Relaxed surfaces of CsTa8N20Si8 (P-6m2)

Miller indices refer to the conventional cell with roughly a = 5.9 Å, c = 15.6 Å. A slab's termination, or an adsorbate's site, needn't be the most stable one. Unless it was free, the lattice is the bulk crystal's, which may come from another functional.

A (0001) slab (2 Cs, 40 N, 16 Si and 16 Ta atoms, net moment 3.2 μB), relaxed in r2SCAN+rVV10:
74
Lattice="5.8771 0 0 0 10.1795 0 0 0 31.9637" pbc="T T F"
Cs 0 10.168 8.453
N 1.461 0.841 11.033
N 4.416 0.841 11.033
N 0 3.385 11.036
N 2.939 3.389 11.033
N 1.468 5.941 11.039
N 4.409 5.941 11.039
N 0 8.497 11.04
N 2.939 8.492 11.044
Si 0 1.712 11.606
Si 2.939 1.706 11.574
Si 1.47 4.243 11.562
Si 4.407 4.243 11.562
Si 0 6.777 11.573
Si 2.939 6.779 11.57
Si 1.477 9.327 11.614
Si 4.4 9.327 11.614
N 0 1.69 13.297
N 2.939 1.689 13.278
N 1.469 4.238 13.273
N 4.409 4.238 13.273
N 0 6.795 13.28
N 2.939 6.793 13.28
N 1.469 9.335 13.304
N 4.408 9.335 13.304
Ta 1.472 2.545 14.549
Ta 4.406 2.545 14.549
Ta 0 5.09 14.539
Ta 2.939 5.09 14.538
Ta 0 0 14.569
Ta 2.939 0.003 14.564
Ta 1.469 7.633 14.554
Ta 4.408 7.633 14.554
N 0 1.697 15.986
N 2.939 1.697 15.984
N 1.469 4.242 15.972
N 4.408 4.242 15.972
N 0 6.787 15.979
N 2.939 6.786 15.978
N 1.469 9.332 15.992
N 4.408 9.332 15.992
Ta 0 0 17.426
Ta 2.939 0 17.425
Ta 1.469 2.544 17.41
Ta 4.408 2.544 17.41
Ta 0 5.093 17.399
Ta 2.939 5.09 17.395
Ta 1.467 7.635 17.415
Ta 4.41 7.635 17.415
N 0 1.703 18.684
N 2.939 1.705 18.683
N 1.47 4.245 18.66
N 4.407 4.245 18.66
N 0 6.779 18.685
N 2.939 6.78 18.667
N 1.47 9.328 18.69
N 4.407 9.328 18.69
Si 1.461 4.237 20.35
Si 4.416 4.237 20.35
Si 0 1.689 20.394
Si 2.939 1.687 20.391
Si 0 6.796 20.39
Si 2.939 6.802 20.358
Si 1.468 9.333 20.402
Si 4.409 9.333 20.402
N 1.47 0.851 20.924
N 4.407 0.851 20.924
N 0 3.402 20.92
N 2.939 3.407 20.924
N 1.478 5.931 20.931
N 4.4 5.931 20.931
N 0 8.479 20.931
N 2.939 8.474 20.927
Cs 2.939 5.078 23.51

A (10-10) slab (3 Cs, 60 N, 24 Si and 24 Ta atoms, net moment 3.9 μB), relaxed in r2SCAN+rVV10 with the first 42 atoms held:
111
Lattice="5.8771 0 0 0 15.5837 0 0 0 31.6514" pbc="T T F"
Ta 0 1.43 13.28
Ta 2.939 1.427 13.282
Cs 2.939 7.792 13.282
Ta 0 14.154 13.28
Ta 2.939 14.157 13.282
N 1.469 0 14.13
N 4.408 0 14.13
N 1.469 2.692 14.13
N 4.408 2.692 14.13
Si 1.466 4.391 14.132
Si 4.411 4.391 14.132
Si 1.466 11.192 14.132
Si 4.411 11.192 14.132
N 1.469 12.892 14.13
N 4.408 12.892 14.13
N 0 4.939 14.978
N 2.939 4.946 14.973
N 0 10.645 14.978
N 2.939 10.638 14.973
Ta 1.471 1.43 15.828
Ta 4.406 1.43 15.828
Ta 1.471 14.154 15.828
Ta 4.406 14.154 15.828
N 0 0 16.675
N 2.939 0 16.675
N 0 2.692 16.675
N 2.939 2.703 16.675
Si 0 4.391 16.671
Si 2.939 4.411 16.675
Si 0 11.192 16.671
Si 2.939 11.173 16.675
N 0 12.892 16.675
N 2.939 12.88 16.675
N 1.465 4.946 17.526
N 4.412 4.946 17.526
N 1.465 10.638 17.526
N 4.412 10.638 17.526
Ta 0 1.427 18.372
Ta 2.939 1.43 18.37
Cs 0 7.792 18.372
Ta 0 14.157 18.372
Ta 2.939 14.154 18.37
Ta 0 1.417 8.222
Ta 2.939 1.416 8.219
Ta 0 14.167 8.222
Ta 2.939 14.168 8.219
N 1.47 2.757 8.766
N 4.407 2.757 8.766
N 1.47 12.827 8.766
N 4.407 12.827 8.766
N 1.469 0 8.98
N 4.408 0 8.98
Si 1.469 4.49 9.067
Si 4.408 4.49 9.067
Si 1.469 11.093 9.067
Si 4.408 11.093 9.067
N 0 4.907 9.955
N 2.939 4.906 9.958
N 0 10.677 9.955
N 2.939 10.678 9.958
Ta 1.468 1.439 10.701
Ta 4.409 1.439 10.701
Ta 1.468 14.145 10.701
Ta 4.409 14.145 10.701
N 0 0 11.553
N 2.939 0 11.552
N 0 2.683 11.558
N 2.939 2.673 11.557
Si 0 4.397 11.623
Si 2.939 4.377 11.62
Si 0 11.187 11.623
Si 2.939 11.207 11.62
N 0 12.901 11.558
N 2.939 12.911 11.557
N 1.474 4.925 12.451
N 4.403 4.925 12.451
N 1.474 10.658 12.451
N 4.403 10.658 12.451
N 1.469 0 19.103
N 4.408 0 19.103
Si 1.471 4.388 19.241
Si 4.406 4.388 19.241
Si 1.471 11.196 19.241
Si 4.406 11.196 19.241
N 1.468 2.606 19.355
N 4.409 2.606 19.355
N 1.468 12.978 19.355
N 4.409 12.978 19.355
N 0 4.891 19.976
N 2.939 4.875 19.978
N 0 10.693 19.976
N 2.939 10.708 19.978
Ta 1.467 1.56 21.169
Ta 4.41 1.56 21.169
Ta 1.467 14.024 21.169
Ta 4.41 14.024 21.169
N 0 0 21.519
N 2.939 0 21.514
N 0 2.711 21.816
N 2.939 2.699 21.824
Si 0 4.594 21.816
Si 2.939 4.557 21.801
Si 0 10.99 21.816
Si 2.939 11.027 21.801
N 0 12.873 21.816
N 2.939 12.885 21.824
N 1.478 5.101 22.374
N 4.399 5.101 22.374
N 1.478 10.483 22.374
N 4.399 10.483 22.374
Cs 2.939 7.792 23.424

A (11-21) slab (4 Cs, 80 N, 32 Si and 32 Ta atoms, net moment 5.2 μB), relaxed in r2SCAN+rVV10 with the first 58 atoms held:
148
Lattice="10.1795 0 0 5.0898 15.8583 0 0 0 28.3243" pbc="T T F"
Cs 10.18 6.568 11.999
N 9.331 14.497 11.999
N 14.421 14.497 11.999
Ta 2.544 0.043 12.265
Ta 7.634 0.044 12.262
N 4.241 1.284 12.497
N 9.331 1.284 12.497
N 3.393 9.371 12.527
N 8.488 9.365 12.526
Si 6.786 9.891 12.625
Si 11.88 9.909 12.629
Si 4.239 2.955 12.809
Si 9.329 2.953 12.816
N 5.935 3.498 12.92
N 11.025 3.5 12.911
N 6.786 11.568 12.942
N 11.876 11.58 12.944
Ta 5.092 12.82 13.178
Ta 10.18 12.822 13.178
N 6.786 14.225 13.442
N 11.876 14.225 13.442
Ta 5.092 15.63 13.707
Ta 10.18 15.627 13.707
N 1.697 1.023 13.943
N 6.786 1.011 13.941
N 5.935 9.091 13.974
N 11.025 9.093 13.965
Si 4.239 9.638 14.069
Si 9.329 9.637 14.076
Si 1.697 2.701 14.26
Si 6.791 2.682 14.256
N 3.398 3.227 14.359
N 8.483 3.22 14.358
N 4.241 11.308 14.388
N 9.331 11.308 14.388
Ta 7.634 12.548 14.62
Ta 12.723 12.547 14.623
Cs 5.09 6.023 14.886
N 9.331 13.953 14.886
N 14.421 13.952 14.886
Ta 7.634 15.358 15.149
Ta 12.723 15.357 15.153
N 4.241 0.739 15.385
N 9.331 0.739 15.385
N 3.398 8.82 15.414
N 8.483 8.827 15.415
Si 11.876 9.346 15.513
Si 6.791 9.365 15.516
Si 4.239 2.409 15.704
Si 9.329 2.41 15.696
N 5.935 2.955 15.798
N 11.025 2.954 15.807
N 6.786 11.035 15.831
N 11.876 11.024 15.829
Ta 5.09 12.278 16.066
Ta 10.182 12.275 16.065
N 6.786 13.68 16.33
N 11.876 13.68 16.33
N 10.981 10.035 8.327
N 5.871 10.007 8.351
N 4.141 12.381 8.42
N 9.222 12.364 8.424
Si 9.534 10.731 8.597
Si 4.438 10.755 8.609
Ta 7.782 13.606 8.876
Ta 12.862 13.609 8.881
Cs 5.209 7.05 9.254
N 9.201 15.004 9.256
N 14.286 15.007 9.256
Ta 2.68 0.569 9.418
Ta 7.768 0.575 9.419
N 4.142 1.884 9.414
N 9.232 1.885 9.412
N 3.378 9.914 9.709
N 8.461 9.921 9.71
Si 6.773 10.417 9.711
Si 11.853 10.395 9.704
N 11.839 12.15 9.941
N 6.743 12.158 9.933
Si 4.441 3.328 10.174
Si 9.535 3.332 10.162
N 5.876 4.127 10.166
N 10.969 4.121 10.182
Ta 10.134 13.349 10.257
Ta 5.043 13.356 10.256
N 6.715 14.779 10.491
N 11.804 14.78 10.491
Ta 5.051 0.33 10.795
Ta 10.14 0.327 10.795
N 1.662 1.557 10.934
N 6.75 1.57 10.937
N 5.939 9.655 11.123
N 11.029 9.659 11.132
Si 4.247 10.168 11.235
Si 9.339 10.169 11.227
Si 1.674 3.264 11.333
Si 6.762 3.286 11.336
N 3.37 3.731 11.488
N 8.464 3.739 11.486
N 4.232 11.866 11.481
N 9.321 11.866 11.483
Ta 7.608 13.094 11.707
Ta 12.698 13.096 11.708
Ta 5.062 15.078 16.622
Ta 10.152 15.083 16.623
N 1.683 0.451 16.847
N 6.776 0.461 16.845
N 5.914 8.576 16.828
N 11.002 8.578 16.842
Si 4.215 9.042 17.002
Si 9.308 9.046 16.989
Si 1.71 2.158 17.097
Si 6.792 2.173 17.105
N 3.396 2.645 17.199
N 8.493 2.651 17.202
N 4.209 10.759 17.397
N 9.297 10.758 17.402
Ta 7.596 11.985 17.527
Ta 12.686 11.988 17.528
N 9.259 13.396 17.844
N 14.349 13.39 17.846
Ta 7.589 14.827 18.069
Ta 12.674 14.83 18.068
N 3.344 8.202 18.16
N 8.441 8.183 18.153
Si 6.984 8.929 18.16
Si 12.084 8.968 18.157
Cs 9.905 5.472 18.271
N 9.291 0.147 18.399
N 4.2 0.164 18.4
Si 4.219 1.936 18.629
Si 9.311 1.892 18.621
N 0.823 2.393 18.616
N 5.916 2.402 18.617
N 6.682 10.391 18.897
N 11.77 10.423 18.9
Ta 5.249 11.715 18.903
Ta 10.33 11.742 18.908
N 6.655 13.165 19.064
N 11.741 13.178 19.065
Ta 5.245 14.569 19.453
Ta 10.342 14.605 19.455
Si 1.896 1.589 19.732
Si 6.984 1.618 19.734
N 6.669 15.815 19.899
N 11.77 15.839 19.907
N 3.341 2.276 20.008
N 8.442 2.305 19.988

A (10-10) slab (3 Cs, 60 N, 24 Si and 24 Ta atoms, net moment 3.7 μB), relaxed in r2SCAN+rVV10 with the first 37 atoms held:
111
Lattice="5.8771 0 0 0 15.5837 0 0 0 30.7999" pbc="T T F"
Ta 1.471 1.43 13.28
Ta 4.406 1.43 13.28
Ta 1.471 14.154 13.28
Ta 4.406 14.154 13.28
N 0 0 14.127
N 2.939 0 14.127
N 0 2.692 14.127
N 2.939 2.703 14.127
Si 0 4.391 14.123
Si 2.939 4.411 14.127
Si 0 11.192 14.123
Si 2.939 11.173 14.127
N 0 12.892 14.127
N 2.939 12.88 14.127
N 1.465 4.946 14.978
N 4.412 4.946 14.978
N 1.465 10.638 14.978
N 4.412 10.638 14.978
Ta 0 1.427 15.824
Ta 2.939 1.43 15.821
Cs 0 7.792 15.824
Ta 0 14.157 15.824
Ta 2.939 14.154 15.821
N 1.469 0 16.672
N 4.408 0 16.672
N 1.469 2.692 16.672
N 4.408 2.692 16.672
Si 1.473 4.391 16.674
Si 4.404 4.391 16.674
Si 1.473 11.192 16.674
Si 4.404 11.192 16.674
N 1.469 12.892 16.672
N 4.408 12.892 16.672
N 0 4.946 17.515
N 2.939 4.939 17.52
N 0 10.638 17.515
N 2.939 10.645 17.52
Ta 1.441 1.411 8.214
Ta 4.436 1.411 8.214
Ta 1.441 14.173 8.214
Ta 4.436 14.173 8.214
N 2.939 2.746 8.728
N 2.939 12.838 8.728
N 0 2.762 8.805
N 0 12.822 8.805
N 0 0 8.992
N 2.939 0 8.964
Si 2.939 4.463 9.038
Si 2.939 11.121 9.038
Si 0 4.489 9.064
Si 0 11.095 9.064
N 1.479 4.918 9.955
N 4.398 4.918 9.955
N 1.479 10.666 9.955
N 4.398 10.666 9.955
Ta 0 1.439 10.702
Ta 2.939 1.431 10.691
Ta 0 14.144 10.702
Ta 2.939 14.153 10.691
Cs 2.939 7.792 10.825
N 1.471 0 11.55
N 4.406 0 11.55
N 1.474 2.675 11.551
N 4.403 2.675 11.551
Si 1.468 4.374 11.624
Si 4.409 4.374 11.624
Si 1.468 11.21 11.624
Si 4.409 11.21 11.624
N 1.474 12.909 11.551
N 4.403 12.909 11.551
N 0 4.923 12.44
N 2.939 4.933 12.438
N 0 10.661 12.44
N 2.939 10.651 12.438
Ta 1.47 1.413 18.341
Ta 4.407 1.413 18.341
Ta 1.47 14.171 18.341
Ta 4.407 14.171 18.341
N 0 0 19.075
N 2.939 0 19.07
Si 0 4.404 19.234
Si 2.939 4.405 19.234
Si 0 11.18 19.234
Si 2.939 11.179 19.234
N 0 2.601 19.326
N 2.939 2.6 19.33
N 0 12.983 19.326
N 2.939 12.984 19.33
N 1.468 4.86 19.986
N 4.409 4.86 19.986
N 1.468 10.724 19.986
N 4.409 10.724 19.986
Ta 0 1.555 21.134
Ta 2.939 1.559 21.14
Ta 0 14.029 21.134
Ta 2.939 14.024 21.14
N 1.471 0 21.474
N 4.406 0 21.474
N 1.466 2.686 21.809
N 4.412 2.686 21.809
Si 1.466 4.547 21.795
Si 4.411 4.547 21.795
Si 1.466 11.037 21.795
Si 4.411 11.037 21.795
N 1.466 12.898 21.809
N 4.412 12.898 21.809
N 2.939 5.047 22.384
N 0 5.058 22.397
N 0 10.526 22.397
N 2.939 10.537 22.384
Cs 2.939 7.792 23.548

A (11-22) slab (4 Cs, 80 N, 32 Si and 32 Ta atoms, net moment 5.8 μB), relaxed in r2SCAN+rVV10 with the first 70 atoms held:
148
Lattice="10.1795 0 0 0 16.6551 0 0 0 29.4982" pbc="T T F"
N 0.846 7.363 12.31
N 5.935 7.36 12.319
N 4.241 15.544 12.26
N 9.331 15.544 12.26
Si 4.239 7.881 12.507
Si 9.329 7.879 12.513
Cs 5.09 4.18 12.685
N 1.696 12.507 12.685
N 6.786 12.507 12.685
Si 4.239 0.478 12.863
Si 9.329 0.481 12.856
N 0.846 0.997 13.06
N 5.935 1 13.051
N 4.241 9.47 13.11
N 9.331 9.47 13.11
Ta 0 13.843 13.188
Ta 5.092 13.845 13.189
Ta 2.544 10.651 13.557
Ta 7.634 10.652 13.553
N 1.697 15.026 13.635
N 6.786 15.037 13.639
N 3.398 6.843 13.689
N 8.483 6.849 13.692
Si 1.697 7.343 13.878
Si 6.791 7.362 13.885
N 4.242 11.989 14.06
N 9.331 11.989 14.059
Si 1.701 16.616 14.234
Si 6.786 16.634 14.241
N 3.393 0.473 14.428
N 8.488 0.48 14.43
N 1.697 8.941 14.48
N 6.786 8.952 14.485
Ta 2.544 13.326 14.566
Ta 7.634 13.327 14.562
Ta 0.002 10.133 14.93
Ta 5.09 10.135 14.931
N 4.241 14.507 15.009
N 9.331 14.507 15.009
N 0.846 6.323 15.068
N 5.935 6.326 15.06
Si 4.239 6.842 15.263
Si 9.329 6.844 15.256
Cs 0 3.143 15.434
N 1.697 11.47 15.434
N 6.786 11.47 15.434
Si 4.239 16.099 15.606
Si 9.329 16.096 15.613
N 0.846 16.618 15.801
N 5.935 16.615 15.809
N 4.241 8.433 15.859
N 9.331 8.433 15.859
Ta 0.002 12.808 15.939
Ta 5.09 12.806 15.938
Ta 2.544 9.615 16.303
Ta 7.634 9.614 16.306
N 3.393 5.812 16.441
N 8.488 5.806 16.439
N 1.697 14 16.388
N 6.786 13.989 16.384
Si 1.701 6.325 16.634
Si 6.786 6.307 16.627
N 4.242 10.952 16.809
N 9.331 10.952 16.809
Si 1.697 15.597 16.991
Si 6.791 15.579 16.984
N 1.697 7.915 17.234
N 6.786 7.904 17.23
N 3.398 16.098 17.18
N 8.483 16.091 17.177
N 8.433 8.729 8.31
N 3.333 8.754 8.295
Si 1.892 9.398 8.687
Si 6.981 9.379 8.683
N 1.58 11.034 8.806
N 6.684 11.021 8.794
Ta 0.151 12.195 9.464
Ta 5.247 12.164 9.457
N 0.819 8.395 9.642
N 5.914 8.398 9.638
Si 4.217 8.866 9.709
Si 9.309 8.909 9.723
Cs 9.893 5.332 9.784
N 1.559 13.499 10.078
N 6.644 13.488 10.08
N 4.197 10.564 10.242
N 9.29 10.579 10.248
Ta 0.134 14.882 10.511
Ta 5.207 14.858 10.502
N 6.693 16.135 10.723
N 1.605 16.168 10.729
Ta 2.498 11.686 10.774
Ta 7.584 11.684 10.776
N 3.395 7.903 10.992
N 8.492 7.895 10.988
Si 1.712 8.379 11.179
Si 6.789 8.363 11.168
N 4.171 13.044 11.255
N 9.259 13.054 11.252
Si 1.93 0.82 11.708
Si 7.021 0.786 11.7
N 1.684 10.01 11.719
N 6.779 9.998 11.718
N 3.398 1.538 11.835
N 8.48 1.521 11.817
Ta 2.514 14.386 11.8
Ta 7.6 14.383 11.801
Ta 5.064 11.176 12.154
Ta 10.153 11.182 12.157
Ta 2.517 12.283 17.339
Ta 7.61 12.282 17.339
N 0.836 5.283 17.649
N 5.925 5.27 17.666
Ta 5.056 9.074 17.693
Ta 10.145 9.08 17.693
Si 4.469 6.016 17.788
Si 9.564 6.017 17.798
N 4.232 13.45 17.771
N 9.32 13.456 17.773
Cs 5.414 2.186 18.232
N 1.625 10.409 18.237
N 6.714 10.408 18.236
Si 4.246 15.085 18.323
Si 9.344 15.102 18.331
N 0.855 15.547 18.503
N 5.94 15.562 18.5
Ta 5.04 11.777 18.718
Ta 10.13 11.782 18.718
N 4.151 7.318 18.769
N 9.241 7.322 18.771
Ta 2.671 8.597 18.988
Ta 7.758 8.596 18.988
N 6.742 12.891 19.248
N 1.654 12.889 19.251
N 4.098 9.971 19.41
N 9.186 9.972 19.408
Si 1.673 14.597 19.785
Si 6.769 14.592 19.787
N 3.374 15.049 19.852
N 8.462 15.049 19.856
Ta 2.702 11.299 20.039
Ta 7.792 11.297 20.039
N 4.139 12.433 20.688
N 9.224 12.433 20.687
Si 4.439 14.076 20.814
Si 9.531 14.076 20.817
N 0.806 14.682 21.206
N 5.89 14.698 21.2

A (11-20) slab (4 Cs, 80 N, 32 Si and 32 Ta atoms, net moment 5.3 μB), relaxed in r2SCAN+rVV10 with the first 74 atoms held:
148
Lattice="10.1795 0 0 0 15.5837 0 0 0 26.6696" pbc="T T F"
N 4.242 0 11.133
N 9.331 0 11.133
Ta 2.544 1.43 11.131
Ta 7.634 1.43 11.135
N 4.241 2.692 11.133
N 9.331 2.692 11.133
Si 4.239 4.391 11.137
Si 9.329 4.391 11.13
N 0.846 4.946 11.138
N 5.935 4.946 11.129
N 0.846 10.638 11.138
N 5.935 10.638 11.129
Si 4.239 11.192 11.137
Si 9.329 11.192 11.13
N 4.241 12.892 11.133
N 9.331 12.892 11.133
Ta 2.544 14.154 11.131
Ta 7.634 14.154 11.135
N 1.696 0 12.602
N 6.786 0 12.602
Ta 0 1.427 12.602
Ta 5.092 1.43 12.602
N 1.697 2.692 12.602
N 6.786 2.703 12.602
Si 1.701 4.391 12.602
Si 6.786 4.411 12.602
N 3.393 4.939 12.602
N 8.488 4.946 12.602
Cs 0 7.792 12.602
N 3.393 10.645 12.602
N 8.488 10.638 12.602
Si 1.701 11.192 12.602
Si 6.786 11.173 12.602
N 1.697 12.892 12.602
N 6.786 12.88 12.602
Ta 0 14.157 12.602
Ta 5.092 14.154 12.602
N 4.242 0 14.072
N 9.331 0 14.072
Ta 2.544 1.43 14.074
Ta 7.634 1.43 14.07
N 4.241 2.692 14.072
N 9.331 2.692 14.072
Si 4.239 4.391 14.068
Si 9.329 4.391 14.075
N 0.846 4.946 14.067
N 5.935 4.946 14.076
N 0.846 10.638 14.067
N 5.935 10.638 14.076
Si 4.239 11.192 14.068
Si 9.329 11.192 14.075
N 4.241 12.892 14.072
N 9.331 12.892 14.072
Ta 2.544 14.154 14.074
Ta 7.634 14.154 14.07
N 1.697 0 15.541
N 6.786 0 15.541
Ta 0.002 1.43 15.541
Ta 5.09 1.427 15.541
N 1.697 2.703 15.541
N 6.786 2.692 15.541
Si 1.697 4.411 15.541
Si 6.791 4.391 15.541
N 3.398 4.946 15.541
N 8.483 4.939 15.541
Cs 5.09 7.792 15.541
N 3.398 10.638 15.541
N 8.483 10.645 15.541
Si 1.697 11.173 15.541
Si 6.791 11.192 15.541
N 1.697 12.88 15.541
N 6.786 12.892 15.541
Ta 0.002 14.154 15.541
Ta 5.09 14.157 15.541
N 4.15 2.719 8.003
N 9.226 2.747 8.014
N 9.226 12.836 8.014
N 4.15 12.864 8.003
Ta 2.692 1.446 8.245
Ta 7.796 1.452 8.242
Ta 2.692 14.138 8.245
Ta 7.796 14.132 8.242
N 0.81 5.041 8.31
N 5.881 5.048 8.33
N 0.81 10.543 8.31
N 5.881 10.536 8.33
N 4.11 0 8.358
N 9.206 0 8.36
Si 4.441 4.289 8.46
Si 9.535 4.33 8.454
Si 4.441 11.294 8.46
Si 9.535 11.253 8.454
N 1.666 2.68 9.548
N 6.753 2.671 9.542
N 1.666 12.904 9.548
N 6.753 12.912 9.542
N 1.632 0 9.605
N 6.721 0 9.605
Ta 5.053 1.441 9.643
Ta 10.143 1.448 9.645
Si 6.768 4.433 9.619
Si 1.669 4.456 9.614
Cs 5.091 7.792 9.62
Si 1.669 11.128 9.614
Si 6.768 11.15 9.619
Ta 5.053 14.143 9.643
Ta 10.143 14.136 9.645
N 3.376 4.912 9.692
N 8.459 4.912 9.696
N 3.376 10.672 9.692
N 8.459 10.671 9.696
Ta 2.511 1.443 17.032
Ta 7.6 1.443 17.032
Si 9.307 4.424 17.045
N 0.821 4.92 16.989
N 5.916 4.922 16.978
N 0.821 10.664 16.989
N 5.916 10.662 16.978
Si 9.307 11.159 17.045
Ta 2.511 14.14 17.032
Ta 7.6 14.141 17.032
N 4.178 0 17.07
N 9.268 0 17.067
N 4.212 2.675 17.126
N 9.298 2.675 17.127
Si 4.216 4.432 17.06
Si 4.216 11.151 17.06
N 4.212 12.909 17.126
N 9.298 12.909 17.127
Si 1.906 4.289 18.21
Si 6.988 4.318 18.217
Si 1.906 11.295 18.21
Si 6.988 11.266 18.217
N 1.573 0 18.322
N 6.665 0 18.326
N 8.442 5.064 18.346
N 8.442 10.52 18.346
Ta 0.145 1.432 18.432
Ta 5.242 1.441 18.432
N 3.343 5.048 18.353
Cs 9.951 7.792 18.418
N 3.343 10.536 18.353
Ta 5.242 14.142 18.432
Ta 0.145 14.151 18.432
N 1.6 2.721 18.672
N 6.69 2.743 18.67
N 6.69 12.841 18.67
N 1.6 12.863 18.672

A (11-21) slab (4 Cs, 80 N, 32 Si and 32 Ta atoms, net moment 1.6 μB), relaxed in r2SCAN+rVV10 with the first 56 atoms held:
148
Lattice="10.1795 0 0 5.0898 15.8583 0 0 0 27.9307" pbc="T T F"
Si 1.697 3.79 11.895
Si 6.791 3.771 11.891
N 3.398 4.316 11.994
N 8.483 4.309 11.993
N 4.241 12.397 12.023
N 9.331 12.397 12.023
Ta 7.634 13.637 12.255
Ta 12.723 13.636 12.258
Cs 5.09 7.112 12.522
N 9.331 15.042 12.521
N 14.421 15.042 12.522
Ta 2.544 0.588 12.785
Ta 7.634 0.588 12.788
N 4.241 1.828 13.02
N 9.331 1.828 13.02
N 3.398 9.909 13.049
N 8.483 9.916 13.05
Si 11.876 10.435 13.148
Si 6.791 10.454 13.152
Si 4.239 3.498 13.339
Si 9.329 3.499 13.332
N 5.935 4.044 13.434
N 11.025 4.043 13.442
N 6.786 12.124 13.467
N 11.876 12.113 13.464
Ta 5.09 13.367 13.701
Ta 10.182 13.364 13.7
N 6.786 14.769 13.965
N 11.876 14.769 13.965
Ta 5.092 0.316 14.23
Ta 10.18 0.313 14.23
N 1.697 1.556 14.464
N 6.786 1.567 14.466
N 5.935 9.638 14.488
N 11.025 9.636 14.497
Si 4.239 10.181 14.599
Si 9.329 10.182 14.592
Si 1.701 3.226 14.779
Si 6.786 3.245 14.783
N 3.393 3.764 14.881
N 8.488 3.771 14.882
N 4.241 11.852 14.91
N 9.331 11.852 14.91
Ta 7.634 13.092 15.146
Ta 12.723 13.093 15.142
Cs 10.18 6.568 15.409
N 9.331 14.497 15.409
N 14.421 14.497 15.409
Ta 2.544 0.043 15.676
Ta 7.634 0.044 15.672
N 4.241 1.284 15.908
N 9.331 1.284 15.908
N 3.393 9.371 15.938
N 8.488 9.365 15.937
Si 6.786 9.891 16.036
Si 11.88 9.909 16.039
N 6.66 15.604 8.397
Ta 10.382 1.095 8.506
N 1.509 2.571 8.502
N 6.612 2.62 8.506
Ta 5.266 1.203 8.585
N 5.891 10.62 8.843
N 10.962 10.579 8.87
N 9.215 12.943 8.916
N 14.288 12.936 8.96
Si 4.438 11.301 9.119
Si 9.53 11.33 9.127
Si 1.865 4.025 9.236
Si 6.965 4.108 9.209
N 3.293 4.819 9.216
N 8.415 4.871 9.218
Ta 7.722 14.162 9.363
Ta 12.81 14.151 9.409
Cs 10.092 7.573 9.53
N 9.24 15.613 9.694
N 14.249 15.639 9.683
Ta 2.521 1.109 9.875
Ta 7.57 1.15 9.926
N 4.244 2.317 9.99
N 9.286 2.325 9.979
N 3.375 10.475 10.229
N 8.469 10.477 10.225
Si 6.766 10.954 10.223
Si 11.863 10.953 10.237
Si 4.206 4.043 10.382
Si 9.291 4.022 10.389
N 5.904 4.508 10.547
N 10.983 4.505 10.545
N 6.742 12.717 10.472
N 11.845 12.702 10.477
Ta 5.038 13.901 10.76
Ta 10.129 13.901 10.763
N 6.764 15.308 11.103
N 11.847 15.306 11.074
Ta 10.157 0.866 11.327
Ta 5.064 0.85 11.352
N 1.693 2.1 11.541
N 6.773 2.091 11.584
N 5.945 10.207 11.65
N 11.032 10.195 11.645
Si 4.251 10.704 11.744
Si 9.341 10.704 11.753
Si 4.253 2.98 16.178
Si 9.338 2.972 16.188
N 5.944 3.477 16.29
N 11.032 3.482 16.277
N 6.773 11.578 16.346
N 11.873 11.591 16.388
Ta 5.065 12.83 16.578
Ta 10.156 12.814 16.604
N 11.853 14.23 16.826
N 6.758 14.231 16.856
Ta 5.038 15.643 17.17
Ta 10.126 15.63 17.171
N 1.671 0.981 17.445
N 5.901 9.18 17.397
N 10.99 9.169 17.374
N 6.736 0.958 17.465
Si 4.208 9.65 17.536
Si 9.292 9.645 17.555
Si 1.675 2.738 17.699
Si 6.773 2.713 17.702
N 3.379 3.21 17.702
N 8.463 3.195 17.706
N 4.244 11.367 17.947
N 9.292 11.351 17.947
Ta 7.572 12.53 18.003
Ta 12.701 12.567 18.054
N 14.327 13.93 18.231
N 9.16 13.894 18.252
Cs 4.994 6.102 18.423
Ta 7.709 15.38 18.518
Ta 12.813 15.375 18.571
N 3.312 8.842 18.709
N 8.4 8.826 18.719
Si 6.972 9.615 18.72
Si 12.041 9.611 18.699
Si 4.431 2.348 18.796
Si 9.533 2.374 18.819
N 4.116 0.723 18.975
N 9.199 0.753 19.011
N 5.866 3.087 19.068
N 10.984 3.069 19.08
Ta 5.266 12.505 19.347
N 6.614 11.092 19.437
N 11.695 11.081 19.416
Ta 10.39 12.561 19.419
N 11.755 13.92 19.535
